Relaxed structures from a DFT study of a regular Zn-O bond near the interface of amorphous Al2O3 on amorphous InGaZn4O7

They can include metastable forms and reference structures, such as a clean host or a free molecule. Learned potentials proposed many of the starting structures, and made any amorphous part.

A reaction's end (Al52Ga11H2In11O155Zn44), relaxed in HSE06:
275
Lattice="11 0 0 0 11 0 0 0 25.5228" pbc="T T T"
Al 3.61 1.342 0.029
Zn 3.559 4.384 0.044
Zn 0.551 1.34 0.196
O 5.511 3.88 0.167
O 8.56 7.755 0.161
Al 10.676 4.584 0.336
Zn 2.227 6.977 0.377
Zn 10.509 7.902 0.447
Zn 5.08 8.63 0.363
Ga 6.638 0.486 0.493
O 7 9.721 0.562
In 7.561 5.813 0.666
O 3.192 8.84 0.773
Zn 8.624 2.268 1.425
O 2.992 5.607 1.425
O 5.995 7.198 1.399
O 3.955 1.854 1.687
O 10.441 1.542 1.839
O 6.858 1.345 2.1
O 7.781 3.939 2.073
O 10.866 4.474 2.121
O 0.875 7.597 2.108
In 7.748 8.434 2.096
In 5.723 3.182 2.259
Zn 4.46 6.519 2.372
O 8.6 6.548 2.513
Zn 1.367 5.695 2.581
Zn 2.38 8.903 2.627
Zn 10.75 10.878 2.806
O 9.548 9.343 2.935
O 1.698 10.686 3.027
Ga 3.063 0.96 3.054
Zn 0.356 2.786 3.155
O 4.899 4.872 3.294
In 8.97 4.819 3.619
Zn 10.539 7.726 3.584
O 3.806 7.907 3.625
O 6.958 9.557 3.617
O 4.406 0.006 3.847
Zn 6.309 0.611 3.834
O 2.196 2.454 3.798
O 5.503 2.525 4.374
O 1.994 5.461 4.442
Zn 5.285 8.948 4.445
In 3.475 3.857 4.636
Ga 8.644 9.989 4.571
O 10.248 3.386 4.7
O 10.287 0.148 4.778
Zn 5.789 5.744 4.8
O 0.951 8.393 4.895
O 9.991 6.288 4.976
Zn 2.627 7.314 5.096
O 7.67 0.403 5.313
O 7.604 5.019 5.257
Zn 1.007 10.333 5.3
O 6.381 7.378 5.557
Zn 4.298 0.52 5.729
In 0.426 4.838 5.737
O 8.958 8.61 5.745
Zn 9.447 1.57 5.854
Ga 8.153 6.848 5.902
In 6.474 3.248 6.147
O 4.694 4.659 6.068
O 2.447 0.28 6.23
O 5.09 9.77 6.199
In 10.753 7.953 6.634
O 1.878 3.611 6.692
O 3.296 7.744 6.853
Zn 6.666 10.81 6.895
Zn 1.533 1.711 7.044
O 8.183 2.425 7.043
O 5.409 1.475 7.083
Zn 5.394 8.162 7.235
O 0.641 6.197 7.369
O 0.759 9.54 7.443
Zn 2.814 9.596 7.433
O 10.724 1.488 7.597
O 8.816 6.904 7.701
Zn 4.805 5.182 7.931
O 6.336 4.051 8.18
Zn 2.397 6.789 8.246
O 6.78 9.628 8.417
Zn 9.585 2.765 8.472
Ga 2.092 3.9 8.539
O 5.7 6.792 8.533
Zn 4.213 1.17 8.604
Zn 6.878 2.294 8.742
Zn 0.064 10.859 8.672
O 2.584 2.164 8.972
Zn 7.398 5.54 8.95
Zn 10.355 5.731 8.951
O 3.801 10.302 8.961
O 3.285 5.155 9.117
In 8.326 8.465 9.128
O 8.961 4.397 9.316
O 0.631 4.278 9.487
O 9.524 10.081 9.667
O 8.39 1.904 9.935
O 2.346 7.744 9.86
O 5.625 1.355 9.985
Zn 5.657 10.196 10.068
O 10.454 7.211 10.205
O 1.106 10.998 10.344
O 7.569 7.025 10.4
Zn 5.563 7.279 10.401
Ga 8.494 0.292 10.731
In 2.805 9.612 10.732
In 2.117 1.731 10.998
Ga 1.078 7.225 11.045
Ga 8.726 3.571 11.079
Zn 3.547 5.142 11.2
O 4.716 8.816 11.244
O 6.858 3.858 11.3
O 7.178 10.199 11.279
Ga 5.61 2.489 11.413
O 10.443 2.679 11.442
Zn 0.436 4.363 11.433
Zn 10.667 9.865 11.375
O 3.972 3.285 11.678
Zn 9.001 6.937 11.729
O 3.357 0.306 11.9
O 9.632 5.088 11.882
O 5.047 6.126 11.952
O 1.153 8.786 12.041
O 1.748 5.769 12.072
O 9.521 0.227 12.29
H 1.599 2.855 12.282
Zn 6.6 5.22 12.725
O 9.403 8.576 12.688
Ga 9.968 1.897 13.015
Zn 4.782 7.814 12.978
Zn 7.844 9.685 13.028
O 5.647 1.551 13.143
O 8.343 2.662 13.121
H 0.854 0.44 13.444
Al 4.101 0.573 13.447
O 8.012 6.153 13.723
Zn 0.027 8.481 13.686
Zn 4.252 3.357 13.771
Zn 9.671 5.157 13.814
O 3.034 7.559 13.887
Al 2.037 6.11 14.034
O 0.355 0.998 14.056
O 6.32 8.3 14.145
Zn 1.598 2.815 14.2
O 3.18 1.733 14.302
Ga 6.985 2.381 14.251
O 6.095 4.056 14.323
O 2.742 4.495 14.273
O 0.252 6.613 14.274
O 10.644 3.544 14.383
O 4.215 10.025 14.369
O 7.222 10.604 14.644
O 1.242 9.619 14.803
Al 7.555 7.297 14.987
Al 2.88 8.933 14.957
Al 5.781 9.736 15.252
Al 0.364 10.939 15.55
O 7.735 1.846 15.869
O 8.986 7.88 15.873
Al 8.075 0.151 16.046
Al 5.869 4.754 16.043
O 4.369 5.727 16.036
O 9.716 10.466 15.972
Al 10.766 3.786 16.128
O 1.871 6.05 16.054
Al 0.228 6.696 16.088
O 4.593 3.265 16.203
Al 3.04 4.433 16.161
O 1.511 3.308 16.263
O 6.872 6.345 16.296
O 10.068 5.421 16.524
O 5.346 0.18 16.572
O 3.158 8.455 16.611
O 6.268 8.878 16.724
O 0.923 0.674 16.919
O 7.37 4.134 16.951
Al 9.71 8.978 16.986
Al 4.852 1.798 17.129
O 0.319 8.21 17.055
O 9.856 2.865 17.231
Al 3.475 6.495 17.414
Al 1.654 2.062 17.535
Al 8.448 5.426 17.469
Al 7.955 2.562 17.558
Al 6.387 7.462 17.829
O 7.726 10.912 17.773
Al 1.903 8.66 17.851
O 3.289 1.539 17.955
O 3.072 4.726 17.954
Al 6.041 10.226 17.992
O 6.174 2.326 18.249
O 4.987 6.575 18.463
O 7.755 6.616 18.603
O 2.397 7.207 18.64
O 9.519 9.433 18.688
O 2.132 10.088 18.811
O 1.084 2.956 18.929
O 9.126 4.57 19.031
O 8.796 1.88 19.071
Al 10.186 3.084 19.088
O 5.981 8.819 19.112
O 5.054 0.114 19.335
Al 8.925 0.123 19.259
Al 3.301 0.341 19.257
Al 2.514 4.205 19.515
Al 5.723 3.096 19.744
O 3.929 3.102 20.124
O 6.436 4.688 20.059
O 1.125 5.302 20.078
Al 8.185 5.614 20.134
Al 5.18 5.93 20.09
Al 10.008 8.487 20.076
O 0.733 8.417 20.165
O 10.658 0.264 20.277
Al 2.019 6.964 20.35
Al 1.15 10.156 20.44
O 9.361 6.968 20.468
O 3.558 5.572 20.646
Al 5.036 8.633 20.59
O 7.741 10.812 20.572
O 2.437 0.401 20.802
Al 6.085 0.335 20.861
O 10.506 3.044 20.93
O 3.306 8.329 20.984
O 5.886 2.056 21.162
O 5.841 7.147 21.206
Al 0.552 4.368 21.426
O 9.499 9.177 21.639
Al 10.724 1.446 21.67
O 5.288 9.982 21.67
Al 4.244 2.622 21.862
O 2.169 3.766 22.043
O 8.362 5.536 22.012
O 1.828 6.636 22.147
Al 9.02 7.284 22.186
Al 8.399 10.485 22.232
O 0.927 10.077 22.374
O 9.221 1.132 22.527
Al 3.269 5.329 22.517
Al 2.33 0.316 22.595
O 3.94 1.142 22.784
O 4.699 4.073 22.826
Al 2.973 8.059 22.756
O 1.051 1.626 22.923
O 6.831 0.314 23.008
O 10.771 4.811 22.966
O 7.628 7.92 23.01
Al 5.969 7.205 23.09
O 4.203 6.815 23.17
Al 8.936 4.585 23.343
O 10.429 7.487 23.267
O 7.543 3.374 23.403
Al 10.607 9.298 23.381
Al 5.059 10.555 23.39
O 3.247 9.835 23.483
Al 7.887 1.655 23.554
Al 0.811 6.354 23.661
Al 1.63 3.269 23.771
O 8.959 9.94 23.89
Al 6.031 4.209 24.005
O 2.263 5.085 24.09
O 5.747 8.857 24.083
O 6.535 5.866 24.211
O 1.929 7.861 24.222
Al 7.695 8.88 24.548
O 2.999 2.735 24.763
Al 2.109 9.564 25.002
O 5.037 0.401 25.081
O 0.38 3.163 25.099
O 9.065 4.739 25.122
O 0.289 9.525 25.089
O 8.011 1.465 25.274
O 0.335 6.152 25.427
O 2.163 0.319 25.472
